Relaxed surfaces of TlPO4 (Cmcm)

Miller indices refer to the conventional cell with roughly a = 5.4 Å, b = 8.1 Å, c = 7.1 Å. A slab's termination, or an adsorbate's site, needn't be the most stable one. Unless it was free, the lattice is the bulk crystal's, which may come from another functional.

A (010) slab (24 O, 6 P and 6 Tl atoms), relaxed in r2SCAN+rVV10:
36
Lattice="5.4326 0 0 0 7.1111 0 0 0 26.3797" pbc="T T F"
O 1.483 5.038 7.233
O 3.95 5.038 7.233
Tl 0 3.689 7.852
P 2.716 5.109 8.168
O 0 1.644 8.52
O 2.716 3.79 9.026
O 2.716 6.373 9
P 0 2.009 10.045
O 0 3.543 10.091
O 1.277 1.543 10.769
O 4.156 1.543 10.769
Tl 2.716 3.508 11.127
Tl 2.716 6.99 11.1
O 1.282 5.341 11.522
O 4.15 5.341 11.522
P 0 5.298 12.411
O 2.716 0.44 13.203
O 2.716 3.048 13.157
O 0 3.995 13.177
O 0 6.604 13.223
P 2.716 1.742 13.969
O 1.434 1.785 14.858
O 3.998 1.785 14.858
Tl 0 3.434 15.28
Tl 0 7.064 15.252
O 1.439 5.099 15.611
O 3.993 5.099 15.611
P 2.716 5.565 16.335
O 2.716 7.099 16.289
O 0 0.235 17.353
O 0 2.817 17.379
O 2.716 5.2 17.86
P 0 1.553 18.211
Tl 2.716 0.133 18.528
O 1.233 1.482 19.147
O 4.199 1.482 19.147

A (112) slab (48 O, 12 P and 12 Tl atoms), relaxed in r2SCAN+rVV10 with the first 26 atoms held:
72
Lattice="4.8295 0 0 -1.2814 11.4575 0 0 0 31.722" pbc="T T F"
O 0.043 2.888 12.776
O 1.731 0.634 13.371
O 2.764 3.782 13.74
O -0.645 9.322 13.89
P 4.232 3.36 14.075
O 3.505 6.942 14.102
Tl 0 0 14.467
Tl 1.774 5.729 14.467
O 0.043 4.516 14.832
P -0.683 8.097 14.86
O 4.193 2.135 15.044
O 0.784 7.675 15.194
O 1.817 10.824 15.564
O 3.505 8.569 16.158
O 0.99 0.26 16.528
O 2.41 5.8 16.678
O 1.731 3.42 16.89
P 1.176 11.296 16.862
Tl 0 2.207 17.255
Tl 1.774 7.936 17.255
O 3.098 0.994 17.62
P 2.372 4.575 17.647
O 1.138 10.071 17.832
O 3.839 4.153 17.982
O 0.043 7.302 18.351
O 1.731 5.047 18.946
O 2.158 10.417 7.621
O -0.898 8.567 8.041
O -0.472 4.772 8.299
O -0.487 11.096 8.397
O 3.304 2.515 8.463
P 3.339 9.937 8.489
Tl 2.613 0.543 8.934
Tl 3.72 6.647 8.974
P 4.117 3.546 9.273
O 0.609 2.933 9.725
O 1.681 6.672 9.841
O 2.743 9.812 9.904
O 3.361 4.189 10.461
O -0.388 7.164 11.036
O 2.609 1.272 11.1
P 1.147 6.869 11.272
O 0.37 10.49 11.324
Tl 1.755 3.379 11.604
Tl 3.557 9.129 11.777
P 2.395 0.088 12.114
O 1.28 5.598 12.142
O 1.691 8.038 12.073
O 2.516 11.04 12.535
O 2.806 8.353 19.187
O 0.494 2.337 19.58
P -0.621 7.848 19.608
O -1.199 11.356 19.649
Tl 1.765 10.264 19.945
Tl 0.019 4.557 20.118
P 0.627 1.067 20.45
O 0.123 8.903 20.398
O 3.995 6.664 20.622
O 2.162 0.772 20.686
O 3.243 3.746 21.261
O 2.579 9.581 21.818
O 0.093 1.263 21.881
O 1.165 5.002 21.997
P 2.487 4.39 22.449
Tl 2.884 1.289 22.748
Tl 3.991 7.393 22.788
P 1.983 9.456 23.233
O 3.3 5.421 23.259
O 0.98 8.297 23.325
O 2.246 3.164 23.423
O 1.391 10.826 23.681
O 3.165 8.976 24.101
